Relaxed point defects in MnNi8Zn3N3 (Pmma)

Each is one defect in a periodic cell, named by the atoms that it adds and removes. Nearby atoms may have rearranged, and its site needn't be the most stable one. Unless it was free, the lattice is the bulk crystal's, which may come from another functional.

One N vacancy (Mn12N35Ni96Zn36), relaxed in r2SCAN:
179
Lattice="10.6429 0 0 10.6429 11.2347 0 21.2857 0 15.8538" pbc="T T T"
Mn 2.689 0 0.023
Mn 5.293 0 0.023
Mn 8.015 0 0.014
Mn 10.61 0 0.014
Mn 5.292 3.741 0.025
Mn 8.014 3.74 0.022
Mn 10.611 3.74 0.023
Mn 13.333 3.741 0.025
Mn 8.014 7.494 0.022
Mn 10.611 7.494 0.023
Mn 13.333 7.494 0.025
Mn 15.935 7.494 0.025
Ni 6.655 1.871 1.339
Ni 11.97 1.871 1.339
Ni 11.972 5.617 1.337
Ni 17.295 5.617 1.337
Ni 11.97 9.364 1.339
Ni 17.298 9.364 1.339
N 6.658 0 1.377
N 11.967 0 1.377
N 6.654 3.744 1.378
N 11.971 3.744 1.378
N 11.971 7.491 1.378
N 17.297 7.491 1.378
Zn 3.991 1.869 1.48
Zn 9.312 1.868 1.482
Zn 9.312 5.617 1.478
Zn 14.634 5.617 1.472
Zn 14.634 9.366 1.48
Zn 19.955 9.367 1.482
Ni 5.301 0 2.691
Ni 8.007 0 2.701
Ni 10.618 0 2.701
Ni 13.324 0 2.691
Ni 8.008 3.742 2.689
Ni 10.617 3.742 2.689
Ni 13.33 3.745 2.684
Ni 15.938 3.745 2.684
Ni 13.33 7.49 2.684
Ni 15.938 7.49 2.684
Ni 18.651 7.493 2.689
Ni 21.26 7.493 2.689
N 9.312 0 4.033
N 14.634 0 4.013
Zn 11.976 1.869 4.004
Zn 17.292 1.869 4.004
N 9.312 3.742 4.015
N 14.634 3.744 4.009
Zn 11.973 5.617 3.999
Ni 14.634 5.617 4.044
Zn 17.295 5.617 3.999
N 14.634 7.491 4.009
N 19.955 7.492 4.015
Zn 17.292 9.365 4.004
Zn 22.618 9.365 4.004
Ni 9.312 1.866 4.066
Ni 14.634 1.871 4.058
Ni 19.955 5.617 4.057
Ni 14.634 9.363 4.058
Ni 19.955 9.368 4.066
Ni 7.962 0 5.339
Ni 10.663 0 5.339
Ni 13.309 0 5.333
Ni 15.959 0 5.332
Ni 13.3 3.746 5.316
Ni 15.968 3.746 5.316
Ni 18.619 3.737 5.319
Ni 21.292 3.737 5.319
Ni 15.968 7.489 5.316
Ni 18.619 7.497 5.319
Ni 21.292 7.498 5.319
Ni 23.943 7.489 5.316
Ni 11.989 1.867 6.629
Ni 17.279 1.867 6.629
Zn 19.955 1.868 6.639
N 17.291 3.744 6.624
N 22.619 3.744 6.624
Zn 14.634 5.617 6.634
Ni 17.281 5.617 6.625
Zn 19.955 5.617 6.633
Ni 22.63 5.617 6.625
N 17.291 7.491 6.624
N 22.619 7.491 6.624
Zn 19.955 9.367 6.639
Ni 22.632 9.368 6.629
Ni 27.922 9.368 6.629
N 12.016 0 6.667
N 17.252 0 6.667
Zn 14.634 1.845 6.665
Zn 25.277 9.39 6.665
Ni 10.658 0 7.937
Ni 18.61 0 7.937
Ni 15.958 3.733 7.931
Ni 18.622 3.746 7.929
Ni 21.288 3.746 7.929
Ni 23.953 3.733 7.931
Ni 18.622 7.488 7.929
Ni 21.288 7.488 7.929
Ni 23.953 7.502 7.931
Ni 26.601 7.502 7.931
Ni 13.357 0 7.972
Ni 15.911 0 7.972
N 19.955 0 9.229
Ni 14.634 1.82 9.234
Zn 17.252 1.847 9.224
Zn 22.659 1.847 9.224
Ni 19.955 1.871 9.246
N 19.955 3.744 9.23
N 25.277 3.702 9.23
Ni 19.955 5.617 9.245
Zn 22.623 5.617 9.224
Ni 25.277 5.617 9.25
Zn 27.93 5.617 9.224
N 19.955 7.491 9.23
N 25.277 7.533 9.23
Zn 22.659 9.388 9.224
Ni 25.277 9.415 9.234
Zn 27.895 9.388 9.224
Ni 30.598 9.364 9.246
Ni 15.907 0 10.487
Ni 18.614 0 10.524
Ni 21.297 0 10.524
Ni 24.004 0 10.487
Ni 18.627 3.746 10.535
Ni 21.283 3.746 10.535
Ni 23.959 3.735 10.534
Ni 26.594 3.735 10.534
Ni 21.283 7.488 10.535
Ni 23.959 7.499 10.534
Ni 26.594 7.5 10.534
Ni 29.27 7.488 10.535
N 17.252 0 11.796
N 22.659 0 11.796
Zn 25.277 1.845 11.81
Zn 19.955 1.866 11.845
Ni 22.631 1.867 11.79
Ni 27.922 1.867 11.79
N 22.62 3.744 11.838
N 27.934 3.744 11.839
Ni 22.626 5.617 11.798
Ni 27.928 5.617 11.798
N 27.934 7.491 11.839
N 33.263 7.491 11.838
Zn 25.277 9.39 11.81
Ni 27.922 9.367 11.79
Zn 30.598 9.369 11.845
Ni 33.274 9.367 11.79
Zn 25.277 5.617 11.853
Zn 30.598 5.617 11.852
Ni 18.586 0 13.125
Ni 21.325 0 13.125
Ni 23.944 0 13.124
Ni 26.61 0 13.124
Ni 21.307 3.739 13.145
Ni 23.926 3.743 13.148
Ni 26.627 3.743 13.149
Ni 29.246 3.739 13.145
Ni 26.627 7.491 13.149
Ni 29.246 7.496 13.145
Ni 31.95 7.496 13.145
Ni 34.569 7.491 13.148
Zn 22.619 1.866 14.393
Zn 27.935 1.866 14.393
Zn 27.937 5.617 14.401
Zn 33.259 5.617 14.401
Zn 33.262 9.369 14.393
Zn 38.578 9.369 14.393
N 19.955 0 14.45
N 25.277 0 14.467
Ni 25.277 1.871 14.478
Ni 30.598 1.867 14.465
N 25.277 3.743 14.471
N 30.598 3.743 14.466
Ni 25.277 5.617 14.492
Ni 30.598 5.617 14.481
N 30.598 7.492 14.466
N 35.92 7.491 14.471
Ni 30.598 9.367 14.465
Ni 35.92 9.364 14.478
